Relaxed structures: Fddd Sc2Te3(001) on Fd-3m Ge(110)

1 cell of Sc2Te3(001) on 2 of Ge(110), with [1-10] along [1-1-2]; the film is strained by −3.1% and −3.2% in the plane and +1.8% along its normal. The learned potential PET-MAD placed the film on the substrate, for up to three pairs of terminations. DFT then relaxed up to 6 Å on each side of the interface, with the rest of the substrate held and the rest of the film rigid, and the same atoms of each slab alone.

The interface (44 Ge, 4 H, 16 Sc and 24 Te atoms), relaxed in r2SCAN+rVV10:
88
Lattice="4.0008 5.658 0 -4.0008 5.658 0 0 0 60.48" pbc="T T F"
H 0.011 1.942 7.035
H -1.999 5.136 7.031
H 2.002 5.136 7.031
H 0.011 7.6 7.035
Ge 0.004 2.852 8.277
Ge -1.997 4.229 8.277
Ge 2.004 4.229 8.277
Ge 0.004 8.509 8.277
Ge 0.004 1.418 10.248
Ge -1.997 5.659 10.248
Ge 2.004 5.659 10.248
Ge 0.004 7.076 10.248
Ge 0.002 2.829 12.251
Ge -1.998 4.246 12.25
Ge 2.003 4.246 12.25
Ge 0.002 8.487 12.251
Ge 0 1.414 14.251
Ge -2 5.658 14.251
Ge 2 5.658 14.251
Ge 0 7.073 14.251
Ge 0 2.829 16.252
Ge -2 4.244 16.252
Ge 2 4.244 16.252
Ge 0 8.487 16.252
Ge 0 1.414 18.252
Ge -2 5.658 18.252
Ge 2 5.658 18.252
Ge 0 7.073 18.252
Ge 0 2.829 20.252
Ge -2 4.244 20.252
Ge 2 4.244 20.252
Ge 0 8.487 20.252
Ge 0 1.414 22.253
Ge -2 5.658 22.253
Ge 2 5.658 22.253
Ge 0 7.073 22.253
Ge 0 8.484 24.237
Ge 0 2.846 24.253
Ge -2.01 4.25 24.266
Ge 2.01 4.25 24.267
Ge 0 6.972 26.165
Ge 0 1.443 26.258
Ge -2.04 5.628 26.305
Ge 2.04 5.629 26.306
Ge 0.001 8.602 27.954
Ge 0.001 3.056 28.124
Ge -2.022 4.421 28.455
Ge 2.024 4.421 28.455
Te 0.001 7.115 30.281
Te -0.002 1.615 30.363
Sc 0.001 10.076 30.423
Sc -1.982 7.363 32.424
Te -1.936 4.524 32.469
Te 1.938 4.512 32.47
Sc 1.985 7.362 32.451
Te 0.014 1.738 34.505
Te -0.019 7.29 34.524
Sc 0.004 10.175 34.509
Te 1.993 4.466 36.62
Te -1.983 4.569 36.62
Sc 2.009 7.345 36.643
Te 0.052 1.691 38.718
Sc 0.006 4.516 38.741
Te -0.031 7.342 38.72
Sc 0.005 10.174 38.701
Te 2.021 4.469 40.822
Te -2.01 4.567 40.822
Sc 2.011 7.348 40.796
Te 0.017 1.641 42.915
Sc 0.01 4.517 42.939
Te -0.005 7.394 42.917
Te -2.034 4.513 45.016
Te 2.053 4.517 45.015
Sc -1.994 7.343 45.034
Sc 2.008 7.345 45
Te -0.008 1.635 47.118
Sc 0.009 4.513 47.092
Te 0.018 7.396 47.117
Sc -1.993 7.346 49.149
Te -1.999 4.482 49.215
Te 2.013 4.553 49.214
Te -0.133 1.683 51.158
Te 0.152 7.351 51.154
Sc 0.006 4.517 51.371
Sc 0.008 10.177 51.39
Sc -1.991 7.351 52.913
Te 2.005 4.42 53.48
Te -1.993 4.618 53.478

The strained slab of Fddd Sc2Te3(001) alone (16 Sc and 24 Te atoms), relaxed in r2SCAN+rVV10:
40
Lattice="4.0008 5.658 0 -4.0008 5.658 0 0 0 38.4" pbc="T T F"
Te 0.014 1.58 7.578
Te 0.013 7.457 7.578
Sc 0.013 10.177 8.097
Sc -1.987 7.347 9.668
Sc 2.013 7.347 9.695
Te -1.856 4.525 9.88
Te 1.881 4.511 9.879
Te 0.016 1.728 11.84
Te 0.008 7.304 11.84
Sc 0.012 10.174 11.905
Te 1.998 4.462 13.951
Te -1.977 4.565 13.952
Sc 2.014 7.34 13.975
Te 0.057 1.687 16.049
Sc 0.01 10.169 16.032
Sc 0.011 4.512 16.072
Te -0.026 7.338 16.051
Sc 2.016 7.344 18.128
Te 2.026 4.465 18.153
Te -2.005 4.563 18.154
Te 0.023 1.637 20.247
Te 0 7.39 20.248
Sc 0.015 4.513 20.27
Te -2.028 4.509 22.348
Te 2.058 4.513 22.347
Sc 2.013 7.341 22.332
Sc -1.989 7.338 22.365
Te -0.003 1.631 24.45
Sc 0.014 4.509 24.424
Te 0.023 7.392 24.448
Te -1.994 4.478 26.546
Te 2.019 4.549 26.545
Sc -1.987 7.342 26.48
Te -0.128 1.679 28.489
Te 0.157 7.347 28.486
Sc 0.011 4.513 28.702
Sc 0.013 10.173 28.722
Sc -1.986 7.347 30.245
Te 2.01 4.416 30.811
Te -1.988 4.614 30.81
